Relaxed point defects in Ti4AlC3 (P63/mmc)

Each is one defect in a periodic cell, named by the atoms that it adds and removes. Nearby atoms may have rearranged, and its site needn't be the most stable one. Unless it was free, the lattice is the bulk crystal's, which may come from another functional.

One interstitial P atom (Al14C42PTi56), relaxed in r2SCAN with the lattice free:
113
Lattice="6.1607 5.3353 0 1.5402 -8.0029 0 0 0 -23.5074" pbc="T T T"
Ti 1.545 -6.233 -22.307
Ti 3.088 -3.571 -22.316
Ti 6.169 -3.549 -22.316
Ti 1.544 -0.886 -22.307
Ti 4.608 -0.891 -22.316
Ti 3.075 1.775 -22.307
Ti 6.162 1.776 -22.34
C 1.547 -4.474 -20.986
C 4.617 -4.453 -20.977
C 3.08 -1.775 -20.977
C 6.167 -1.783 -20.977
C 1.541 0.886 -20.97
C 4.597 0.894 -20.986
C 6.18 3.572 -20.986
Ti 1.549 -2.713 -19.957
Ti 6.121 0.011 -19.957
Ti 4.654 2.693 -19.957
Ti 4.622 -2.67 -19.926
Ti 3.085 -5.367 -19.847
Ti 0.024 0.015 -19.847
Ti 3.055 0.008 -19.847
Al 3.163 -3.528 -17.648
Al 6.094 -3.505 -17.648
Al 1.52 -1.403 -17.648
Al 4.609 -0.978 -17.648
Al 7.271 -0.618 -17.648
P 1.541 0.886 -17.648
Al 6.162 1.776 -17.648
Al 3.534 2.012 -17.648
Ti 3.085 -5.367 -15.449
Ti 4.622 -2.67 -15.37
Ti 0.024 0.015 -15.449
Ti 3.055 0.008 -15.449
Ti 1.549 -2.713 -15.339
Ti 6.121 0.011 -15.339
Ti 4.654 2.693 -15.339
C 1.547 -4.474 -14.31
C 4.617 -4.453 -14.319
C 3.08 -1.775 -14.319
C 6.167 -1.783 -14.319
C 1.541 0.886 -14.326
C 4.597 0.894 -14.31
C 6.18 3.572 -14.31
Ti 1.545 -6.233 -12.989
Ti 3.088 -3.571 -12.981
Ti 6.169 -3.549 -12.981
Ti 1.544 -0.886 -12.989
Ti 4.608 -0.891 -12.981
Ti 3.075 1.775 -12.989
Ti 6.162 1.776 -12.957
C 3.081 -5.339 -11.78
C 1.541 -2.67 -11.776
C 4.622 -2.67 -11.778
C 0.002 -0.003 -11.78
C 3.081 -0.002 -11.78
C 6.162 -0.003 -11.776
C 4.621 2.665 -11.776
Ti 1.544 -4.452 -10.579
Ti 4.624 -4.45 -10.583
Ti 3.079 -1.783 -10.583
Ti 6.161 -1.779 -10.583
Ti 1.541 0.886 -10.582
Ti 4.618 0.885 -10.58
Ti 6.163 3.558 -10.58
C 1.541 -6.227 -9.234
C 3.081 -3.56 -9.233
C 6.162 -3.56 -9.233
C 1.54 -0.892 -9.234
C 4.621 -0.891 -9.233
C 3.082 1.775 -9.234
C 6.162 1.776 -9.229
Ti 3.083 -5.339 -8.177
Ti 1.542 -2.671 -8.177
Ti 4.622 -2.67 -8.177
Ti 0.001 -0.001 -8.177
Ti 3.08 -0.004 -8.177
Ti 6.161 -0.003 -8.177
Ti 4.621 2.666 -8.177
Al 1.543 -4.451 -5.894
Al 4.62 -4.448 -5.894
Al 3.084 -1.78 -5.894
Al 6.162 -1.784 -5.894
Al 1.541 0.886 -5.894
Al 4.619 0.886 -5.894
Al 6.163 3.557 -5.894
Ti 3.083 -5.339 -3.612
Ti 1.542 -2.671 -3.612
Ti 4.622 -2.67 -3.612
Ti 0.001 -0.001 -3.612
Ti 3.08 -0.004 -3.612
Ti 6.161 -0.003 -3.612
Ti 4.621 2.666 -3.612
C 1.541 -6.227 -2.555
C 3.081 -3.56 -2.556
C 6.162 -3.56 -2.556
C 1.54 -0.892 -2.555
C 4.621 -0.891 -2.556
C 3.082 1.775 -2.555
C 6.162 1.776 -2.559
Ti 1.544 -4.452 -1.209
Ti 4.624 -4.45 -1.206
Ti 3.079 -1.783 -1.206
Ti 6.161 -1.779 -1.206
Ti 1.541 0.886 -1.207
Ti 4.618 0.885 -1.209
Ti 6.163 3.558 -1.209
C 3.081 -5.339 -0.009
C 1.541 -2.67 -0.013
C 4.622 -2.67 -0.011
C 0.002 -0.003 -0.009
C 3.081 -0.002 -0.009
C 6.162 -0.003 -0.013
C 4.621 2.665 -0.013
